Relaxed structures: amorphous SiO2/HfO2 with an oxide layer of 75% Nd and 25% W

Each slab has the added oxide between SiO2 below and HfO2 above. Learned potentials melted, quenched and relaxed it. DFT then relaxed only its middle, for up to 12 steps.

A slab (Hf24Nd6O111Si24W2), relaxed in r2SCAN:
167
Lattice="10.5 0 0 0 10.5 0 0 0 30" pbc="T T F"
O 3.78 10.468 5.299
O 1.109 0.936 5.378
O 9.047 0.356 5.588
O 6.567 9.819 5.558
O 8.426 7.992 5.716
Si 2.573 0.771 6.058
Si 8.095 9.594 6.09
Si 10.237 1.318 6.213
O 10.096 2.97 6.223
O 6.473 6.124 6.215
Si 5.128 10.182 6.223
O 3.135 2.263 6.397
O 8.878 5.301 6.462
Si 7.968 6.648 6.572
O 5.051 3.951 6.742
O 5.435 1.147 6.905
O 4.681 8.892 7.108
Si 4.541 2.48 7.193
Si 9.962 4.317 7.185
Si 5.628 5.337 7.365
O 0.673 5.413 7.464
O 2.347 10.496 7.494
O 8.275 9.634 7.702
O 10.433 0.871 7.767
O 2.32 7.533 7.883
O 4.578 6.407 7.973
O 7.896 7.128 8.141
Si 3.906 7.888 8.122
O 10.276 7.886 8.346
Si 0.96 6.769 8.358
Si 1.273 0.52 8.598
O 9.624 3.639 8.632
O 6.603 4.826 8.564
Si 8.754 8.41 8.654
O 4.354 2.448 8.799
O 1.848 1.78 9.429
O 4.511 8.25 9.562
O 1.03 9.773 9.576
O 1.244 6.189 9.832
Si 3.152 2.591 9.869
Nd 6.347 6.867 9.921
O 8.174 8.447 10.131
O 7.578 2.86 10.237
Si 9.011 3.54 10.165
O 2.739 4.093 10.231
Si 2.231 5.485 10.856
O 9.985 2.522 11.052
O 8.896 4.985 11.088
Si 1.359 9.552 11.133
O 3.753 2.037 11.308
O 3.551 6.324 11.305
O 2.937 9.954 11.302
O 5.765 5.167 11.647
O 5.523 0.335 11.73
O 1.095 8.08 11.694
Nd 6.152 2.936 11.789
O 0.379 0.098 11.855
Si 3.904 0.52 12.011
O 8.261 0.678 12
Si 9.794 1.268 12.074
O 1.466 5.428 12.279
Si 4.59 5.9 12.461
Si 8.771 5.638 12.605
Si 6.869 0.223 12.746
O 7.516 6.689 12.783
Si 1.019 6.934 12.875
O 9.961 6.586 13.116
O 5.059 7.277 13.206
O 6.824 9.196 13.191
O 3.409 0.613 13.531
O 10.276 1.737 13.571
O 8.514 4.359 13.626
O 4.077 4.808 13.567
O 6.559 1.472 13.709
Si 6.604 7.69 13.678
O 1.911 7.448 14.078
O 9.013 9.802 14.492
Nd 2.147 2.453 14.663
Nd 3.212 9.114 14.933
Si 4.66 4.34 15.037
O 4.411 2.768 15.085
W 9.767 0.659 15.197
O 1.202 0.527 15.33
O 6.567 7.645 15.281
O 8.565 1.989 15.439
O 6.217 4.71 15.358
O 0.304 3.784 15.479
W 9.111 4.313 15.495
O 9.211 5.993 15.758
O 5.201 10.234 15.77
Nd 6.296 1.753 16.176
O 3.9 5.064 16.26
Hf 5.716 6.196 16.787
O 4.371 7.703 16.81
O 9.941 0.132 16.978
O 2.409 2.187 17.009
Hf 6.228 9.1 16.974
O 2.271 9.365 16.952
O 8.361 3.841 17.093
O 7.416 0.068 17.433
Hf 1.343 0.679 17.612
O 7.199 7.333 17.708
O 5.348 2.107 18.418
Nd 3.696 3.705 18.354
Hf 3.167 8.501 18.47
O 10.391 1.933 18.586
O 5.213 5.529 18.555
O 10.218 5.59 18.721
O 5.046 9.254 18.673
O 9.617 8.893 18.913
Hf 8.886 0.44 19.017
Hf 9.276 3.69 19.083
Hf 8.726 7.009 19.111
O 2.002 10.096 19.286
O 7.939 2.283 19.565
O 7.804 5.136 19.586
O 1.916 7.453 19.631
O 2.375 4.461 19.874
O 7.27 10.494 20.14
Hf 6.051 1.859 20.278
Hf 0.954 5.585 20.393
Hf 6.047 5.679 20.409
O 7.291 7.495 20.417
Hf 0.571 9.028 20.388
Hf 5.948 9.06 20.507
O 5.228 3.771 20.717
O 9.987 0.159 20.763
O 10.129 4.025 20.83
O 4.767 7.319 20.824
O 4.846 0.319 20.907
O 10.058 7.258 20.859
O 0.79 2.065 22.511
O 6.043 2.065 22.516
O 0.793 5.561 22.509
O 6.042 5.567 22.517
O 0.792 9.062 22.511
O 6.045 9.062 22.515
O 3.517 2.068 22.713
O 8.763 2.066 22.704
O 3.515 5.569 22.711
O 8.765 5.569 22.704
O 3.515 9.069 22.713
O 8.767 9.066 22.705
Hf 4.631 0.318 23.004
Hf 9.88 0.318 22.992
Hf 4.631 3.819 23.001
Hf 9.88 3.817 22.991
Hf 4.629 7.32 23.003
Hf 9.881 7.317 22.991
Hf 2.044 2.067 24.097
Hf 7.297 2.065 24.099
Hf 2.043 5.565 24.097
Hf 7.298 5.567 24.098
Hf 2.042 9.066 24.098
Hf 7.299 9.063 24.099
O 0.751 0.316 24.466
O 3.191 0.318 24.528
O 6.005 0.316 24.473
O 8.446 0.316 24.52
O 0.75 3.817 24.465
O 3.192 3.817 24.525
O 6.004 3.819 24.474
O 8.444 3.817 24.517
O 0.75 7.317 24.466
O 3.189 7.317 24.526
O 6.003 7.322 24.473
O 8.447 7.315 24.521

A slab (Hf24Nd6O111Si24W2), relaxed in r2SCAN:
167
Lattice="10.5 0 0 0 10.5 0 0 0 30" pbc="T T F"
O 2.121 7.28 5.345
O 0.8 4.905 5.361
O 0.813 2.128 5.706
O 10.127 7.461 5.716
O 3.674 9.359 5.65
O 4.831 1.484 5.755
O 3.021 3.514 5.822
Si 0.868 6.426 5.929
O 6.137 9.443 5.985
Si 1.425 3.586 6.109
O 0.05 10.174 6.119
Si 4.831 10.38 6.229
Si 3.241 7.932 6.317
Si 4.372 2.923 6.51
O 5.405 4.219 6.495
O 4.287 6.705 6.501
O 6.742 6.724 6.738
Si 9.913 8.779 6.67
Si 0.687 0.964 6.856
O 8.355 8.876 6.899
Si 6.857 8.357 6.981
Si 5.452 5.758 7.108
O 1.055 6.288 7.547
O 2.126 0.716 7.599
O 1.073 3.748 7.685
O 2.691 8.242 7.834
O 4.603 10.493 7.821
O 10.264 1.556 8.08
O 4.023 2.496 8.053
O 0.096 8.623 8.132
Si 1.317 7.613 8.437
Si 3.498 0.993 8.451
O 6.269 8.581 8.467
O 5.309 5.519 8.715
Si 0.381 2.865 8.839
O 6.68 0.478 9.754
O 6.348 3.178 9.803
O 9.668 3.381 9.778
O 1.658 2.752 9.863
Si 6.516 9.33 9.905
O 3.453 0.756 10.007
Si 5.494 4.568 9.989
O 1.194 7.13 9.968
O 4.043 4.036 10.451
Si 6.625 1.814 10.656
O 7.824 8.836 10.714
O 5.244 9.01 10.833
Si 2.591 3.539 10.908
O 6.133 5.551 11.077
O 3.279 7.47 11.263
Si 9.188 3.333 11.356
O 1.932 4.961 11.396
Si 1.892 6.66 11.357
O 7.978 2.145 11.525
Si 3.793 1.004 11.553
O 8.55 4.794 11.64
O 5.359 1.568 11.735
O 2.958 2.351 12.027
Si 4.203 8.601 12.001
Si 7.27 5.584 12.259
O 3.441 10.1 12.267
O 10.344 3.076 12.408
Si 8.007 8.657 12.353
O 7.738 7.073 12.641
O 1.138 6.937 12.743
O 9.442 9.167 12.852
O 6.918 9.525 13.206
O 4.534 8.01 13.418
O 6.631 4.846 13.501
Nd 0.911 4.64 13.738
Nd 5.049 3.382 13.789
Nd 0.884 8.95 14.054
Nd 8.138 0.644 14.344
O 3.009 4.129 14.266
O 10.345 0.591 14.49
O 2.275 0.394 14.813
O 6.244 1.855 14.993
Nd 5.707 8.515 15.257
Si 0.97 1.216 15.449
O 1.192 2.817 15.51
O 10.048 4.821 15.541
O 10.08 7.661 15.548
O 7.97 9.284 15.827
O 8.922 2.341 16.113
O 4.798 3.946 16.124
O 7.455 4.573 16.061
O 2.511 8.378 16.113
O 4.81 10.329 16.217
O 2.082 5.712 16.258
Hf 2.793 3.798 16.361
O 7.082 7.015 16.483
O 4.496 6.726 16.631
W 9.012 3.995 16.678
W 8.765 7.86 16.716
Hf 2.885 10.329 16.759
O 0.981 0.616 16.943
Hf 5.557 1.771 16.866
Si 2.88 6.971 16.86
O 3.483 1.899 17.18
Hf 5.954 5.341 17.168
O 9.11 6.122 17.711
O 6.733 0.611 17.885
O 6.362 3.373 18.018
O 9.375 8.785 18.128
O 2.715 4.16 18.426
O 9.581 3.742 18.495
O 2.635 7.103 18.485
O 2.887 10.123 18.727
O 6.131 8.651 18.985
O 6.113 5.615 19.137
Nd 2.707 1.922 19.648
Hf 6.343 0.112 19.714
Hf 9.559 5.654 19.654
O 5.054 1.756 19.78
Hf 2.7 5.447 19.926
O 0.443 7.04 19.912
O 0.527 1.575 19.991
Hf 6.173 3.448 20.002
Hf 2.849 8.661 20.072
O 7.627 1.823 20.155
Hf 9.451 2.558 20.234
Hf 9.711 8.675 20.158
O 8.274 7.074 20.267
Hf 6.138 7.302 20.283
O 4.073 6.981 20.487
O 4.295 4.305 20.601
O 8.118 4.357 20.609
O 0.87 4.566 20.555
O 1.018 9.485 20.646
O 8.023 9.756 20.65
O 4.469 9.721 20.692
O 2.687 3.114 22.241
O 6.185 3.115 22.243
O 9.686 3.11 22.245
O 2.687 8.362 22.257
O 6.185 8.363 22.257
O 9.686 8.359 22.255
O 2.687 0.388 22.444
O 6.19 0.388 22.446
O 9.687 0.383 22.449
O 2.686 5.64 22.442
O 6.192 5.64 22.446
O 9.689 5.638 22.442
Hf 0.937 4.525 22.727
Hf 4.438 4.528 22.727
Hf 7.939 4.526 22.73
Hf 0.939 9.773 22.74
Hf 4.437 9.775 22.74
Hf 7.936 9.773 22.742
Hf 2.688 1.864 23.826
Hf 6.188 1.863 23.827
Hf 9.688 1.859 23.829
Hf 2.688 7.107 23.836
Hf 6.189 7.109 23.838
Hf 9.689 7.106 23.836
O 0.94 3.154 24.197
O 4.434 3.156 24.197
O 7.933 3.152 24.199
O 0.938 8.401 24.212
O 4.436 8.401 24.212
O 7.933 8.4 24.213
O 0.938 0.716 24.258
O 4.438 0.717 24.257
O 7.938 0.714 24.262
O 0.937 5.96 24.258
O 4.438 5.961 24.256
O 7.943 5.959 24.26

A slab (Hf24Nd6O111Si24W2), relaxed in r2SCAN:
167
Lattice="10.5 0 0 0 10.5 0 0 0 30" pbc="T T F"
O 8.537 1.519 5.389
O 7.627 9.33 5.426
O 7.318 6.586 5.491
O 9.685 7.836 5.621
O 0.241 3.421 5.732
O 8.149 4.062 5.664
O 1.026 5.926 5.895
Si 9.214 2.897 6.048
O 5.529 4.662 6.036
Si 7.677 0.293 6.12
Si 8.112 7.9 6.056
Si 7.079 5.138 6.226
O 2.837 4.144 6.283
Si 1.261 4.443 6.533
Si 0.442 7.311 6.474
O 6.146 0.677 6.553
O 1.574 8.473 6.74
Si 4.309 4.074 6.962
O 4.557 2.524 7.274
O 8.451 0.153 7.538
O 9.367 2.627 7.646
O 7.882 7.853 7.677
O 7.405 5.312 7.817
Si 5.653 1.527 7.873
O 10.353 6.924 7.925
O 3.285 7.091 8.038
Si 2.449 8.462 8.123
O 0.984 4.418 8.153
Si 8.473 1.536 8.406
O 4.376 4.827 8.396
O 7.002 2.208 8.476
O 3.362 9.729 8.471
Si 7.291 6.694 8.666
O 5.745 7.101 8.814
Si 0.11 5.558 8.923
O 5.51 0.402 9.002
Si 4.351 6.326 8.972
O 9.299 4.77 9.331
O 1.316 8.601 9.309
Si 4.14 10.453 9.691
O 3.522 1.412 10.035
O 8.889 1.609 10.004
O 7.736 6.527 10.235
O 0.887 5.699 10.348
O 1.183 0.565 10.4
O 3.655 6.317 10.382
Si 0.734 9.491 10.534
O 9.567 9.689 10.509
Nd 7.876 3.979 10.669
O 4.417 9.454 10.918
Si 2.267 1.583 11.066
O 1.724 3.124 11.054
Si 8.943 0.483 11.245
Si 1.07 4.552 11.516
O 7.383 0.488 11.78
Si 7.59 6.967 11.872
O 6.171 7.723 11.923
O 1.178 8.857 11.906
Si 3.6 5.998 11.959
O 10.142 4.234 12.248
O 4.789 4.964 12.197
Si 4.84 8.581 12.216
O 8.736 7.872 12.435
O 2.838 1.021 12.45
O 9.872 0.95 12.506
O 2.154 5.362 12.462
O 7.629 5.458 12.573
O 3.703 7.503 12.581
O 7.649 2.847 12.772
Si 6.839 1.448 13.022
O 5.3 1.918 13.256
O 5.098 9.588 13.471
Nd 0.114 8.019 13.605
Si 10.488 1.198 14.008
Hf 8.871 4.243 13.958
O 1.387 1.988 14.178
Nd 5.358 4.215 14.184
Hf 3.444 1.326 14.326
O 7.163 0.565 14.383
O 9.7 5.983 14.602
O 9.52 2.311 14.758
O 4.294 6.244 14.761
Si 5.935 10.021 14.823
O 0.162 10.246 14.751
O 2.245 8.229 14.869
O 3.589 3.1 15.127
O 7.375 3.973 15.244
O 4.854 0.393 15.65
O 6.544 8.748 15.578
O 1.613 5.635 15.77
W 3.029 6.782 15.849
O 0.006 7.941 16.128
Nd 1.436 3.212 16.219
O 2.378 0.766 16.266
Hf 1.423 9.512 16.346
O 9.792 4.31 16.491
W 9.991 6.181 16.552
Nd 8.126 2.376 16.744
O 8.382 6.722 17.07
O 3.058 8.399 17.069
O 8.351 10.395 17.146
O 3.82 6.146 17.352
Hf 7.349 8.528 17.372
Nd 4.045 1.032 18.147
O 6.093 2.347 18.099
O 0.422 6.161 18.135
O 10.076 1.989 18.222
O 5.739 9.479 18.236
O 2.256 3.046 18.284
O 6.2 6.865 18.345
O 0.715 9.743 18.284
Hf 4.271 7.715 18.683
Hf 9.385 0.108 18.869
O 8.176 8.919 19.305
O 3.457 9.443 19.366
O 7.809 4.339 19.597
Hf 1.011 2.527 19.712
O 2.991 6.723 19.811
O 7.849 1.001 19.887
O 2.46 1.135 19.944
Hf 6.651 2.694 19.961
Hf 6.652 5.866 20.024
Hf 1.166 6.227 20.03
Hf 1.703 9.778 20.123
Hf 6.506 9.81 20.099
O 0.066 0.712 20.516
O 5.352 0.98 20.454
O 0.449 4.361 20.484
O 5.398 4.422 20.471
O 5.566 7.919 20.534
O 0.407 7.988 20.534
O 1.395 2.646 22.178
O 6.643 2.65 22.158
O 1.394 6.15 22.181
O 6.641 6.154 22.16
O 1.395 9.652 22.18
O 6.64 9.661 22.156
O 9.368 2.647 22.366
O 4.114 2.653 22.362
O 4.111 6.154 22.358
O 9.368 6.151 22.368
O 9.367 9.65 22.364
O 4.111 9.654 22.36
Hf 5.23 0.904 22.64
Hf 5.229 4.404 22.641
Hf 5.228 7.905 22.639
Hf 10.485 0.899 22.66
Hf 10.483 4.399 22.663
Hf 10.484 7.902 22.663
Hf 7.891 2.648 23.747
Hf 7.891 6.152 23.747
Hf 7.891 9.652 23.745
Hf 2.65 2.65 23.76
Hf 2.65 6.151 23.761
Hf 2.65 9.651 23.761
O 1.355 0.903 24.138
O 6.598 0.908 24.117
O 1.353 4.401 24.137
O 6.597 4.405 24.114
O 1.354 7.903 24.138
O 6.598 7.911 24.11
O 3.799 0.9 24.178
O 9.04 0.898 24.179
O 3.797 4.403 24.176
O 9.037 4.398 24.178
O 3.798 7.901 24.177
O 9.038 7.902 24.18

A slab (Hf24Nd6O111Si24W2), relaxed in r2SCAN:
167
Lattice="10.5 0 0 0 10.5 0 0 0 29" pbc="T T F"
O 0.289 7.352 5.03
O 8.168 8.371 5.029
O 7.539 0.433 5.189
O 8.546 5.795 5.238
O 2.95 8.216 5.235
O 5.524 9.154 5.16
O 7.878 3.098 5.564
Si 9.219 7.242 5.563
Si 7.068 9.426 5.63
O 3.415 0.221 5.891
O 10.325 4.081 5.935
Si 4.06 9.236 5.89
O 9.895 1.526 5.957
Si 1.636 7.568 5.957
Si 8.265 1.59 6.066
O 1.94 2.366 6.084
Si 8.732 4.411 6.057
Si 0.412 2.685 6.5
O 2.099 6.208 6.729
Si 2.875 1.327 6.935
O 1.203 8.597 7.146
O 9.375 7.399 7.181
O 7.112 9.356 7.262
O 4.313 8.902 7.441
O 7.849 1.303 7.644
O 4.19 2.051 7.58
O 8.316 4.594 7.601
Si 10.303 8.498 7.944
O 9.588 9.929 7.894
O 1.874 0.763 8.125
O 0.317 2.795 8.129
O 5.764 4.244 8.13
O 3.12 4.274 8.155
Si 2.657 5.803 8.204
Si 8.041 10.284 8.23
Si 4.426 3.384 8.483
O 3.954 6.67 8.66
Si 7.221 4.592 8.76
Si 4.253 8.235 8.89
Si 0.884 1.648 9.165
O 1.465 5.918 9.284
O 7.352 6.09 9.395
O 0.039 8.146 9.485
O 5.611 8.41 9.738
O 3.077 8.79 9.832
O 7.602 10.169 9.76
O 10.272 0.91 10.014
O 7.503 3.594 10.021
O 1.932 2.478 10.144
O 4.438 3.054 10.107
Si 0.597 6.847 10.264
O 9.761 6.088 10.738
Si 8.188 6.478 10.736
Si 6.716 9.103 10.662
O 7.88 8.016 11.041
Si 3.185 2.713 11.103
Si 2.587 8.621 11.368
O 1.545 7.344 11.48
Si 7.63 3.858 11.62
O 1.69 9.947 11.603
Nd 9.028 0.262 11.947
O 7.614 5.485 11.886
O 6.391 9.963 11.938
O 3.365 1.378 12.079
O 9 3.079 12.054
O 3.024 3.926 12.213
O 0.728 1.748 12.372
O 6.361 3.483 12.516
O 3.7 8.436 12.499
Si 1.931 0.687 12.601
Si 10.234 2.832 13.105
Nd 4.961 5.603 13.075
O 9.924 9.326 13.181
O 0.605 4.17 13.348
O 6.423 7.462 13.543
Si 2.222 4.224 13.705
Nd 4.893 10.118 13.744
O 6.893 1.274 13.852
O 2.064 0.175 14.098
O 2.887 5.625 14.082
O 9.684 1.965 14.313
Nd 0.984 8.44 14.436
O 5.019 3.635 14.515
W 6.729 2.886 14.574
O 8.018 4.201 14.649
O 2.463 3.08 14.84
O 0.316 6.356 14.997
O 5.197 6.253 15.225
W 6.596 7.582 15.337
O 6.34 9.332 15.446
O 4.136 0.871 15.608
Hf 9.461 5.324 15.709
O 8.242 7.032 15.704
Nd 0.775 1.468 15.931
O 3.569 8.525 15.85
O 6.373 2.497 16.262
Hf 4.087 2.869 16.268
O 0.358 9.57 16.328
O 10.494 3.721 16.42
Hf 4.001 6.78 16.781
Hf 3.954 10.118 17.248
O 5.938 7.303 17.254
O 4.786 4.604 17.362
O 2.359 3.056 17.538
O 9.558 1.065 17.697
O 9.704 5.726 17.713
O 2.316 5.991 17.703
O 2.111 0.301 17.92
O 4.332 1.646 17.894
Hf 0.911 4.452 18.027
Hf 10.398 9.738 18.227
O 5.755 10.134 18.204
O 3.742 8.196 18.449
O 8.692 8.523 18.686
O 7.129 3.02 19.13
Hf 5.586 4.51 19.177
O 0.728 8.138 19.173
Hf 2.599 1.821 19.27
O 0.464 3.025 19.34
Nd 6.322 8.261 19.32
Hf 5.813 1.391 19.352
Hf 9.202 1.925 19.415
Hf 9.421 6.809 19.357
Hf 2.395 7.069 19.444
O 4.376 3.104 19.776
O 7.541 5.975 19.782
O 0.322 0.487 19.887
O 7.65 0.527 19.923
O 0.712 5.698 19.86
O 4.199 5.892 19.877
O 4.004 0.455 19.989
O 2.353 1.766 21.527
O 5.85 1.763 21.526
O 9.353 1.761 21.526
O 2.346 7.015 21.522
O 5.852 7.012 21.524
O 9.355 7.012 21.524
O 2.351 4.488 21.717
O 5.853 4.487 21.718
O 9.352 4.483 21.713
O 2.353 9.74 21.718
O 5.852 9.736 21.716
O 9.352 9.736 21.715
Hf 0.603 0.356 22.009
Hf 4.103 0.357 22.01
Hf 7.603 0.354 22.008
Hf 0.601 5.606 22.006
Hf 4.102 5.604 22.005
Hf 7.604 5.603 22.006
Hf 2.352 3.021 23.11
Hf 5.852 3.019 23.109
Hf 9.352 3.019 23.108
Hf 2.35 8.269 23.106
Hf 5.851 8.269 23.106
Hf 9.352 8.268 23.107
O 0.602 1.728 23.481
O 4.103 1.729 23.483
O 7.602 1.728 23.478
O 0.6 4.17 23.535
O 4.101 4.171 23.535
O 7.603 4.17 23.536
O 0.602 6.977 23.48
O 4.098 6.979 23.473
O 7.604 6.978 23.476
O 0.601 9.42 23.536
O 4.102 9.419 23.535
O 7.601 9.418 23.535

A slab (Hf24Nd6O111Si24W2), relaxed in r2SCAN:
167
Lattice="10.5 0 0 0 10.5 0 0 0 30" pbc="T T F"
O 8.62 4.161 5.304
O 5.714 4.137 5.497
O 0.747 5.16 5.462
O 2.702 7.331 5.59
O 5.277 7.773 5.776
O 3.892 2.138 5.924
O 7.341 6.293 5.913
Si 7.195 4.681 5.974
Si 10.064 4.243 6.124
O 3.81 9.864 6.101
O 3.202 4.806 6.212
Si 2.022 5.938 6.179
Si 4.367 3.67 6.347
Si 3.845 8.242 6.344
O 0.061 2.708 6.473
Si 6.628 7.547 6.63
O 7.486 8.92 6.562
O 9.301 0.423 6.742
Si 3.911 0.792 6.882
Si 8.727 9.537 7.393
O 7.202 4.192 7.512
O 9.757 8.275 7.475
Si 9.943 1.676 7.597
O 9.688 4.899 7.575
O 1.394 6.51 7.561
O 2.667 0.768 7.893
O 5.21 1.019 7.878
O 4.679 3.568 7.936
O 3.847 7.892 7.948
O 6.277 7.185 8.197
Si 0.535 7.675 8.282
Si 8.517 4.153 8.432
O 8.979 2.593 8.549
O 1.433 8.998 8.526
O 0.371 0.977 8.729
O 8.257 10.079 8.844
Si 1.675 0.043 8.93
Si 5.148 2.332 8.865
Si 4.896 7.31 9.055
O 6.533 2.472 9.658
O 10.392 7.248 9.753
O 8.399 4.724 9.929
O 4.362 6.052 9.854
O 5.651 8.662 9.909
O 4.02 2.205 10.037
Si 7.16 9.431 9.985
O 2.287 0.064 10.393
O 8.094 8.353 10.79
O 6.963 0.205 10.964
Si 9.703 7.99 11.042
Si 6.907 1.809 11.111
Si 4.081 5.736 11.431
Si 8.428 4.222 11.492
Si 4.173 2.534 11.603
O 8.224 2.597 11.588
O 0.098 9.119 11.677
O 4.083 4.161 11.803
O 2.569 6.262 11.774
O 5.666 2.12 12.114
O 9.953 4.478 12.126
O 7.367 5.064 12.328
O 5.007 6.652 12.32
O 9.29 6.971 12.295
Nd 1.899 10.214 12.449
O 3.152 1.869 12.655
Si 9.986 5.748 13.117
Nd 6.937 7.166 13.081
O 0.265 1.08 13.311
Si 2.393 6.578 13.349
O 0.831 6.433 13.628
O 2.864 8.129 13.719
O 7.996 0.474 13.929
O 3.106 5.563 14.36
O 9.211 5.408 14.476
W 9.573 0.713 14.571
Nd 3.384 3.179 14.654
O 5.415 8.479 14.797
Si 3.819 8.542 15.033
O 7.085 6.499 15.368
O 10.095 9.719 15.414
O 3.208 9.864 15.639
O 9.695 2.127 15.74
Si 8.225 5.404 15.747
O 1.621 4.295 15.94
O 7.547 4.018 16.089
O 4.412 4.441 16.196
O 3.797 7.312 16.179
O 2.445 1.915 16.277
W 2.649 5.775 16.529
O 1.247 6.853 16.667
Hf 5.944 7.618 16.757
Hf 0.749 2.669 16.88
O 7.473 8.778 16.926
O 9.109 5.965 17.026
O 5.671 1.878 17.054
Nd 9.796 8.259 17.215
Hf 5.934 3.801 17.273
Nd 2.988 0.226 17.814
O 0.728 1.018 17.973
O 5.841 5.953 17.999
O 3.031 5.515 18.202
O 5.024 8.855 18.215
Nd 6.718 0.284 18.273
O 0.596 3.886 18.532
O 1.161 9.114 18.776
O 8.575 1.507 18.924
O 7.959 4.112 18.88
Hf 9.554 5.179 18.906
O 8.7 9.46 18.97
O 4.927 3.693 19.069
Hf 10.134 0.358 19.49
O 4.692 0.476 19.537
O 9.606 7.046 19.589
O 2.601 1.91 19.843
Hf 5.022 5.656 19.869
O 3.482 7.243 20.213
O 6.335 7.304 20.226
Hf 4.857 8.928 20.26
Hf 8.2 2.843 20.439
Hf 1.342 3.271 20.438
Hf 4.583 2.386 20.486
Hf 1.667 8.241 20.466
Hf 8.163 8.256 20.489
O 6.523 1.911 20.599
O 10.246 1.911 20.742
O 9.999 4.511 20.83
O 3.092 4.33 20.917
O 2.938 9.646 20.906
O 6.685 9.69 20.876
O 6.391 4.647 20.977
O 10.177 9.421 20.995
O 1.301 3.209 22.542
O 4.799 3.214 22.54
O 8.307 3.208 22.542
O 4.803 8.462 22.548
O 1.304 8.458 22.55
O 8.312 8.457 22.551
O 1.3 0.486 22.745
O 4.801 0.488 22.74
O 8.304 0.484 22.744
O 1.302 5.736 22.743
O 4.804 5.74 22.735
O 8.304 5.737 22.74
Hf 3.053 4.626 23.024
Hf 6.553 4.627 23.023
Hf 10.053 4.623 23.028
Hf 3.05 9.874 23.032
Hf 6.551 9.875 23.032
Hf 10.053 9.872 23.036
Hf 1.3 1.963 24.13
Hf 4.8 1.964 24.124
Hf 8.302 1.961 24.128
Hf 1.304 7.209 24.134
Hf 4.805 7.21 24.13
Hf 8.306 7.208 24.133
O 3.05 3.259 24.499
O 6.549 3.257 24.494
O 10.051 3.257 24.504
O 3.052 8.506 24.506
O 6.554 8.506 24.504
O 10.056 8.504 24.513
O 3.051 0.818 24.555
O 6.549 0.817 24.552
O 10.05 0.815 24.558
O 3.057 6.063 24.552
O 6.553 6.064 24.551
O 10.052 6.062 24.556
